Relaxed structures from a DFT study of these cases:
- O in place of one Ti atom 1.3 Å below the Al-terminated Al3Ti(110) surface
- O in place of one Ti atom 4.0 Å below the Al-terminated Al3Ti(110) surface

They can include metastable forms, forms that only their symmetry keeps from distorting, and reference structures, such as a clean host or a free molecule. Many lattices were held, and may come from another functional. Learned potentials proposed many of the starting structures, and made any amorphous part.

A slab (42 Al, 1 O and 11 Ti atoms), relaxed in rev-vdW-DF2 with the first 18 atoms held:
54
Lattice="9.1961 0 0 -4.0263 7.6053 0 0 0 24.3" pbc="T T F"
Al 4.598 0 5.5
Al 6.992 1.268 5.5
Al 0.191 2.535 5.5
Al 2.585 3.803 5.5
Al 4.979 5.07 5.5
Al -1.823 6.338 5.5
Ti 0 0 6.854
Al 2.394 1.268 6.854
Ti 4.789 2.535 6.854
Al -2.013 3.803 6.854
Ti 0.381 5.07 6.854
Al 2.776 6.338 6.854
Al 4.598 0 8.209
Al 6.992 1.268 8.209
Al 0.191 2.535 8.209
Al 2.585 3.803 8.209
Al 4.979 5.07 8.209
Al -1.823 6.338 8.209
Ti 2.39 1.265 9.632
Al 4.789 2.534 9.568
Ti -2.008 3.806 9.624
Al 0.388 5.073 9.571
Al 5.166 7.601 9.554
Ti 2.779 6.339 9.671
Al 6.987 1.269 10.922
Al 0.184 2.54 10.929
Al 2.585 3.808 10.95
Al 4.977 5.065 10.923
Al -1.822 6.329 10.929
Al 0.577 7.602 10.949
Ti 5.163 7.602 12.22
Al 2.387 1.263 12.309
Ti 4.778 2.529 12.278
Al 7.181 3.801 12.321
Ti 0.39 5.075 12.267
Al 2.78 6.34 12.492
Al 6.974 1.323 13.591
Al 0.174 2.554 13.631
Al 5.014 5.024 13.594
Al -1.817 6.312 13.631
Al 2.561 3.78 13.685
Al 0.539 7.598 13.685
Al 5.154 7.598 14.919
Ti 2.326 1.231 15.003
Al 4.708 2.49 15.148
Ti 7.1 3.757 15.073
Al 0.365 5.061 15.133
O 3.999 6.992 16.227
Al 0.077 2.491 16.28
Al -1.926 6.269 16.28
Al 4.372 0.082 16.45
Al 6.891 0.858 16.369
Al 2.528 3.567 16.449
Al 4.572 5.226 16.37

A slab (42 Al, 1 O and 11 Ti atoms), relaxed in rev-vdW-DF2 with the first 18 atoms held:
54
Lattice="9.1961 0 0 -4.0263 7.6053 0 0 0 24.3" pbc="T T F"
Al 4.598 0 5.5
Al 6.992 1.268 5.5
Al 0.191 2.535 5.5
Al 2.585 3.803 5.5
Al 4.979 5.07 5.5
Al -1.823 6.338 5.5
Ti 0 0 6.854
Al 2.394 1.268 6.854
Ti 4.789 2.535 6.854
Al -2.013 3.803 6.854
Ti 0.381 5.07 6.854
Al 2.776 6.338 6.854
Al 4.598 0 8.209
Al 6.992 1.268 8.209
Al 0.191 2.535 8.209
Al 2.585 3.803 8.209
Al 4.979 5.07 8.209
Al -1.823 6.338 8.209
Ti 2.391 1.265 9.623
Al 4.79 2.531 9.561
Ti -2.01 3.803 9.623
Al 0.388 5.073 9.566
Al 5.163 7.601 9.566
Ti 2.775 6.338 9.672
Al 6.992 1.261 10.942
Al 0.19 2.533 10.924
Al 2.589 3.805 10.935
Al 4.974 5.067 10.935
Al -1.822 6.336 10.924
Al 0.577 7.602 10.942
Al 2.395 1.264 12.303
Ti 4.792 2.528 12.257
Al -2.01 3.8 12.303
Ti 0.383 5.069 12.255
Ti 5.169 7.603 12.255
Al 2.772 6.343 12.49
Al 0.183 2.537 13.623
Al 2.571 3.778 13.642
Al 5.007 5.067 13.641
Al -1.821 6.345 13.623
Al 4.567 0.012 13.663
Al 6.998 1.299 13.663
Ti 2.376 1.252 14.994
Ti -1.992 3.808 14.994
Al 4.748 2.61 15.066
Al 0.467 5.115 15.099
Al 5.082 7.558 15.099
Al 0.247 2.555 16.258
Al -1.873 6.301 16.258
Al 2.652 3.74 16.42
Al 4.989 4.98 16.418
Al 4.356 0.22 16.517
Al 6.946 1.592 16.517
O 5.847 0.535 17.344

A slab (42 Al, 1 O and 11 Ti atoms), relaxed in rev-vdW-DF2 with the first 18 atoms held:
54
Lattice="9.1961 0 0 -4.0263 7.6053 0 0 0 24.3" pbc="T T F"
Al 4.598 0 5.5
Al 6.992 1.268 5.5
Al 0.191 2.535 5.5
Al 2.585 3.803 5.5
Al 4.979 5.07 5.5
Al -1.823 6.338 5.5
Ti 0 0 6.854
Al 2.394 1.268 6.854
Ti 4.789 2.535 6.854
Al -2.013 3.803 6.854
Ti 0.381 5.07 6.854
Al 2.776 6.338 6.854
Al 4.598 0 8.209
Al 6.992 1.268 8.209
Al 0.191 2.535 8.209
Al 2.585 3.803 8.209
Al 4.979 5.07 8.209
Al -1.823 6.338 8.209
Al 0.016 0.012 9.573
Ti 2.409 1.269 9.639
Ti 7.174 3.795 9.624
Al 0.366 5.065 9.558
Ti 2.777 6.347 9.639
Al 4.781 2.543 9.729
Al 7.021 1.258 10.916
Al 0.196 2.522 10.95
Al 2.53 3.832 10.86
Al 4.986 5.109 10.91
Al -1.821 6.308 10.93
Al 0.583 7.56 10.921
Ti 0.053 0.036 12.287
Al 2.616 1.279 12.299
Al 6.997 3.713 12.329
Ti 0.359 5 12.267
Al 2.809 6.315 12.312
O 3.452 2.403 13.559
Al -1.808 6.362 13.616
Al 6.992 1.221 13.665
Al 0.112 2.54 13.655
Al 2.421 3.951 13.718
Al 5.015 5.2 13.697
Al 0.631 7.362 13.692
Al 4.733 2.524 15.042
Ti 2.33 1.263 15.113
Ti 7.14 3.806 15.066
Ti 2.766 6.301 15.051
Al 5.131 7.599 15.202
Al 0.332 5.055 15.253
Al 4.54 0.077 16.296
Al 6.934 1.293 16.313
Al 0.146 2.537 16.314
Al 4.93 4.98 16.325
Al -1.871 6.316 16.282
Al 2.536 3.793 16.401

A slab (42 Al, 1 O and 11 Ti atoms), relaxed in rev-vdW-DF2 with the first 18 atoms held:
54
Lattice="9.1961 0 0 -4.0263 7.6053 0 0 0 24.3" pbc="T T F"
Al 4.598 0 5.5
Al 6.992 1.268 5.5
Al 0.191 2.535 5.5
Al 2.585 3.803 5.5
Al 4.979 5.07 5.5
Al -1.823 6.338 5.5
Ti 0 0 6.854
Al 2.394 1.268 6.854
Ti 4.789 2.535 6.854
Al -2.013 3.803 6.854
Ti 0.381 5.07 6.854
Al 2.776 6.338 6.854
Al 4.598 0 8.209
Al 6.992 1.268 8.209
Al 0.191 2.535 8.209
Al 2.585 3.803 8.209
Al 4.979 5.07 8.209
Al -1.823 6.338 8.209
Ti 2.398 1.262 9.633
Ti 7.184 3.795 9.634
Al 0.383 5.057 9.568
Ti 2.779 6.329 9.644
Al -4.018 7.597 9.567
Al 4.778 2.555 9.663
Al 4.608 0.003 10.943
Al 6.98 1.258 10.944
Al 2.563 3.777 10.911
Al 5.009 5.073 10.911
Al 0.166 2.533 10.952
Al -1.811 6.355 10.951
Al 2.441 1.341 12.334
Al 7.092 3.804 12.334
Ti 0.387 5.058 12.271
Al 2.839 6.212 12.319
Ti 5.173 7.591 12.271
O 5.523 1.143 12.38
Al 7.011 1.219 13.64
Al 0.153 2.531 13.623
Al -1.803 6.364 13.621
Al 0.598 7.56 13.639
Al 2.554 3.774 13.697
Al 5.015 5.077 13.697
Ti 2.789 6.305 15.021
Ti 2.381 1.252 15.076
Ti -1.999 3.801 15.076
Al 4.771 2.559 15.245
Al 0.399 5.04 15.173
Al 5.178 7.571 15.174
Al 6.975 1.249 16.262
Al 0.188 2.512 16.277
Al 2.587 3.782 16.338
Al 4.989 5.052 16.338
Al -1.81 6.324 16.275
Al 0.59 7.604 16.262
